Relaxed structures: P63mc MgTe(11-20) on Pnma Sb2S3(101)

2 cells of MgTe(11-20) on 2 of Sb2S3(101), with [0001] along [010]; the film is strained by +3.2% and +1.6% in the plane and −2.0% along its normal. The learned potential PET-MAD placed the film on the substrate, for up to three pairs of terminations. DFT then relaxed up to 6 Å on each side of the interface, with the rest of the substrate held and the rest of the film rigid, and the same atoms of each slab alone.

The interface (32 Mg, 72 S, 48 Sb and 32 Te atoms), relaxed in r2SCAN+rVV10:
184
Lattice="7.6777 0 0 0 16.0262 0 0 0 56" pbc="T T F"
S 2.878 14.323 7.095
S 6.717 14.323 7.095
S 0.963 11.507 8.414
S 4.802 11.507 8.414
Sb 0.959 13.998 8.672
Sb 4.797 13.998 8.672
S 0.954 8.05 8.812
S 4.793 8.05 8.812
Sb 2.872 6.458 9.165
Sb 6.711 6.458 9.165
Sb 2.887 10.725 10.106
Sb 6.726 10.725 10.106
S 0.957 4.126 10.183
S 4.796 4.126 10.183
Sb 2.879 2.115 10.666
Sb 6.718 2.115 10.666
S 2.88 12.975 11.066
S 6.719 12.975 11.066
S 0.958 0.448 11.45
S 4.797 0.448 11.45
S 2.874 6.793 11.626
S 6.713 6.793 11.626
S 0.963 10.221 12.191
S 4.802 10.221 12.191
Sb 0.95 5.087 12.445
Sb 4.789 5.087 12.445
S 2.881 3.066 12.922
S 6.72 3.066 12.922
Sb 0.956 12.537 13.024
Sb 4.795 12.537 13.024
Sb 0.96 0.814 13.961
Sb 4.799 0.814 13.961
S 2.879 15.173 14.1
S 6.718 15.173 14.1
Sb 2.879 9.296 14.42
Sb 6.718 9.296 14.42
S 2.879 11.801 14.746
S 6.718 11.801 14.746
S 2.879 6.206 15.073
S 6.718 6.206 15.073
S 0.96 9.19 16.09
S 4.799 9.19 16.09
S 0.96 3.594 16.417
S 4.799 3.594 16.417
Sb 0.96 6.1 16.743
Sb 4.799 6.1 16.743
S 0.96 0.222 17.063
S 4.799 0.222 17.063
Sb 2.879 14.581 17.202
Sb 6.718 14.581 17.202
Sb 2.879 2.832 18.126
Sb 6.718 2.832 18.126
S 0.96 12.333 18.209
S 4.799 12.333 18.209
Sb 2.879 10.304 18.678
Sb 6.718 10.304 18.678
S 2.879 5.137 19.011
S 6.718 5.137 19.011
S 0.96 8.61 19.474
S 4.799 8.61 19.474
S 2.879 14.956 19.701
S 6.718 14.956 19.701
S 0.96 2.402 20.164
S 4.799 2.402 20.164
Sb 0.96 13.263 20.497
Sb 4.799 13.263 20.497
Sb 0.96 4.708 21.049
Sb 4.799 4.708 21.049
S 2.879 11.233 20.966
S 6.718 11.233 20.966
Sb 0.96 8.985 21.973
Sb 4.799 8.985 21.973
S 2.879 7.317 22.112
S 6.718 7.317 22.112
Sb 2.879 1.44 22.432
Sb 6.718 1.44 22.432
S 2.879 3.946 22.758
S 6.718 3.946 22.758
S 2.879 14.377 23.085
S 6.718 14.377 23.085
S 0.96 1.334 24.102
S 4.799 1.334 24.102
S 0.96 11.765 24.429
S 4.799 11.765 24.429
Sb 0.96 14.271 24.755
Sb 4.799 14.271 24.755
S 0.96 8.393 25.075
S 4.799 8.393 25.075
Sb 2.879 6.726 25.214
Sb 6.718 6.726 25.214
Sb 2.871 10.966 26.103
Sb 6.73 10.995 26.073
S 1.012 4.391 26.348
S 4.851 4.557 26.271
Sb 2.898 2.275 26.903
Sb 6.917 2.307 26.866
S 2.862 13.308 26.941
S 6.689 13.313 26.958
S 1.047 0.776 27.71
S 2.879 7.137 27.726
S 6.807 7.14 27.721
S 4.864 0.627 27.769
S 0.939 10.646 28.067
S 4.731 10.621 28.186
Sb 1.007 5.585 28.495
Sb 4.843 5.243 28.588
Sb 0.899 12.965 28.92
Sb 4.693 12.962 29.009
S 3.006 3.367 29.124
S 6.743 3.369 29.104
Sb 4.976 1.42 30.114
Sb 6.694 9.609 30.242
Sb 2.758 9.678 30.286
S 6.688 12.102 30.571
S 6.696 15.515 30.589
S 2.843 12.132 30.677
S 3.173 15.552 30.762
Sb 0.996 0.511 31.622
S 4.707 8.976 31.753
S 0.811 9.809 32.008
Te 5.109 4.159 32.833
Te 1.397 6.555 32.998
Mg 4.063 14.75 33.056
Mg 4.166 6.802 33.21
Mg 0.066 11.939 33.154
Mg 0.041 4.329 33.626
Te 5.07 12.298 33.551
Te 1.229 14.564 33.596
Te 5.001 0.273 35.237
Mg 4.148 2.957 35.203
Mg 0.412 8.053 35.211
Te 1.288 2.654 35.401
Te 5.219 8.129 35.429
Te 1.272 10.744 35.453
Mg 4.092 10.747 35.541
Mg 0.085 0.123 35.625
Mg 4.108 14.848 37.547
Mg 0.292 4.128 37.639
Te 5.12 4.112 37.577
Te 1.29 6.75 37.58
Mg 4.135 6.752 37.618
Mg 0.215 12.085 37.654
Te 5.084 12.209 37.719
Te 1.263 14.716 37.679
Mg 0.263 0.092 39.858
Te 5.099 0.116 39.86
Te 1.261 2.729 39.859
Mg 4.103 2.752 39.86
Mg 0.263 8.105 39.858
Te 5.099 8.129 39.86
Te 1.261 10.742 39.859
Mg 4.103 10.765 39.86
Mg 0.263 4.099 42.089
Te 5.099 4.122 42.091
Te 1.261 6.735 42.09
Mg 4.103 6.758 42.092
Mg 0.263 12.112 42.089
Te 5.099 12.135 42.091
Te 1.261 14.748 42.09
Mg 4.103 14.772 42.092
Mg 0.263 0.092 44.321
Te 5.099 0.116 44.323
Te 1.261 2.729 44.322
Mg 4.103 2.752 44.324
Mg 0.263 8.105 44.321
Te 5.099 8.129 44.323
Te 1.261 10.742 44.322
Mg 4.103 10.765 44.324
Mg 0.278 4.081 46.619
Te 5.092 4.117 46.564
Te 1.254 6.744 46.566
Mg 4.118 6.78 46.622
Mg 0.278 12.094 46.619
Te 5.092 12.13 46.564
Te 1.254 14.757 46.566
Mg 4.118 14.793 46.622
Mg 7.594 0.542 48.206
Mg 3.753 2.309 48.21
Mg 7.594 8.555 48.206
Mg 3.753 10.322 48.21
Te 5.021 0.012 48.922
Te 1.18 2.838 48.921
Te 5.021 8.025 48.922
Te 1.18 10.851 48.921

The strained slab of P63mc MgTe(11-20) alone (32 Mg and 32 Te atoms), relaxed in r2SCAN+rVV10:
64
Lattice="7.6777 0 0 0 16.0262 0 0 0 30.24" pbc="T T F"
Te 4.979 4.028 7.175
Te 1.137 6.846 7.174
Te 4.98 12.038 7.175
Te 1.14 14.86 7.175
Mg 7.549 4.556 7.905
Mg 3.707 6.318 7.903
Mg 7.551 12.569 7.903
Mg 3.711 14.33 7.902
Mg 0.23 0.09 9.463
Te 1.211 2.747 9.547
Mg 4.072 2.769 9.464
Mg 0.233 8.104 9.466
Te 1.21 10.761 9.548
Mg 4.072 10.782 9.464
Te 5.046 0.11 9.551
Te 5.049 8.123 9.551
Mg 0.231 4.104 11.807
Te 5.068 4.124 11.754
Te 1.229 6.743 11.752
Mg 4.071 6.764 11.808
Mg 0.229 12.117 11.807
Te 5.067 12.138 11.754
Te 1.228 14.756 11.75
Mg 4.07 14.777 11.808
Mg 0.263 0.097 14.002
Te 5.099 0.121 14.004
Te 1.261 2.734 14.003
Mg 4.104 2.757 14.005
Mg 0.263 8.111 14.002
Te 5.099 8.134 14.004
Te 1.261 10.747 14.003
Mg 4.104 10.77 14.005
Mg 0.263 4.104 16.234
Te 5.099 4.127 16.236
Te 1.261 6.74 16.235
Mg 4.104 6.764 16.236
Mg 0.263 12.117 16.234
Te 5.099 12.14 16.236
Te 1.261 14.754 16.235
Mg 4.104 14.777 16.236
Mg 0.263 0.097 18.465
Te 5.099 0.121 18.468
Te 1.261 2.734 18.467
Mg 4.104 2.757 18.468
Mg 0.263 8.111 18.465
Te 5.099 8.134 18.468
Te 1.261 10.747 18.467
Mg 4.104 10.77 18.468
Te 5.092 4.122 20.709
Te 1.254 6.749 20.71
Te 5.092 12.135 20.709
Te 1.254 14.762 20.71
Mg 0.278 4.087 20.763
Mg 4.118 6.786 20.767
Mg 0.278 12.1 20.763
Mg 4.118 14.799 20.767
Mg 7.594 0.548 22.35
Mg 3.754 2.314 22.354
Mg 7.594 8.561 22.35
Mg 3.754 10.327 22.354
Te 5.021 0.018 23.066
Te 1.18 2.844 23.065
Te 5.021 8.031 23.066
Te 1.18 10.857 23.065
